Relaxed point defects in Sr2HfTiO6 (Pc)

Each is one defect in a periodic cell, named by the atoms that it adds and removes. Nearby atoms may have rearranged, and its site needn't be the most stable one. Unless it was free, the lattice is the bulk crystal's, which may come from another functional.

O in place of one Hf atom (Hf7O49Sr16Ti8, charge +2, atomic moments summing to 1.6 μB), loosely relaxed in r2SCAN:
80
Lattice="8.0011 -5.6625 5.6663 8.0011 5.6625 5.6663 -0.0202 0 11.3332" pbc="T T T"
O 1.79 0.021 1.437
Sr 3.789 -1.332 2.859
O 3.704 1.28 2.976
O 1.754 -0.072 4.325
O 5.986 0.348 4.794
Sr 3.82 1.405 5.542
O 3.808 -1.338 5.749
O 7.946 -1.595 5.764
Hf 5.881 -1.526 5.755
Sr 8.014 1.458 5.755
O 7.941 4.13 5.816
O 5.758 -3.228 6.82
O 5.776 2.497 6.813
O 1.827 0.036 7.138
O 9.827 0.028 7.133
O 9.945 -2.817 7.157
O 9.968 2.827 7.19
O 5.953 -0.299 7.405
Ti 9.942 -4.243 8.442
Sr 11.767 -1.451 8.47
Sr 3.732 -1.353 8.482
Sr 8.047 -1.426 8.526
Ti 9.913 1.418 8.453
Sr 8.066 4.209 8.542
O 7.928 -4.089 8.627
O 3.807 1.312 8.63
O 11.826 1.296 8.583
Hf 5.882 1.423 8.565
O 7.946 1.503 8.557
O 5.731 -2.495 9.607
O 5.829 3.123 9.722
O 9.969 -2.808 10.039
O 1.784 -0.069 9.97
O 9.835 -0.032 9.98
O 9.928 2.805 10.031
O 5.927 0.349 10.329
O 13.95 0.262 10.287
Sr 8.071 -4.186 11.348
O 7.93 -1.521 11.341
Hf 5.873 -1.432 11.294
Ti 9.889 -1.41 11.296
Sr 3.709 1.37 11.321
Sr 8.088 1.434 11.263
Sr 11.749 1.399 11.279
Ti 9.883 4.256 11.298
O 3.779 -1.351 11.374
Hf 13.881 -1.376 11.526
O 11.797 -1.247 11.549
O 7.927 4.108 11.479
O 5.81 -3.097 12.513
O 5.821 2.306 12.546
O 9.91 -2.82 12.863
O 9.685 0.064 12.864
O 9.961 2.808 12.902
O 5.918 -0.541 13.21
O 13.975 -0.349 13.248
O 6.211 1.595 13.641
O 7.52 1.726 13.887
Ti 9.888 -4.238 14.101
O 7.932 -4.178 14.24
Sr 8.009 -1.479 14.206
Sr 11.751 -1.466 14.202
Ti 10.037 1.404 14.164
Hf 13.947 1.425 14.23
Sr 8.008 4.309 14.196
O 11.818 1.223 14.302
O 5.793 -2.533 15.336
O 5.796 3.423 15.303
O 9.702 -0.025 15.633
O 9.931 -2.852 15.687
O 9.799 2.75 15.66
O 13.946 0.373 16.025
Sr 8.015 -4.245 17.013
Ti 9.849 -1.436 16.972
Hf 13.904 -1.302 17.005
Ti 9.849 4.262 16.977
O 11.827 -1.355 17.084
Sr 11.735 1.442 17.051
O 13.902 -0.348 18.806
Hf 13.872 1.405 19.875
